Relaxed point defects in FeCo5Si2 (P4/mmm)

Each is one defect in a periodic cell, named by the atoms that it adds and removes. Nearby atoms may have rearranged, and its site needn't be the most stable one. Unless it was free, the lattice is the bulk crystal's, which may come from another functional.

One interstitial H atom (Co10Fe2HSi4, net moment 19 μB), relaxed in r2SCAN with the lattice free:
17
Lattice="-3.979 -3.9981 0.0003 -3.9313 3.9477 0 3.9549 0.025 -5.5648" pbc="T T T"
Co -0.036 -1.915 -4.248
Co -1.979 0.027 -4.206
Co 1.972 0.051 -4.196
Co 0 2.019 -4.208
Co -1.977 -1.967 -2.8
Si 0.002 0.007 -2.801
Si -3.892 0.196 -2.8
Co -2.088 1.977 -2.801
H -0.61 2.55 -2.801
Co -3.979 -1.979 -1.393
Co -5.938 0.001 -1.405
Co -1.979 0.027 -1.395
Co -3.967 2.033 -1.353
Fe -3.984 -3.945 -0.009
Si -5.962 -1.983 -0.014
Si -2.007 -1.958 -0.022
Fe -3.96 0.028 -0.027
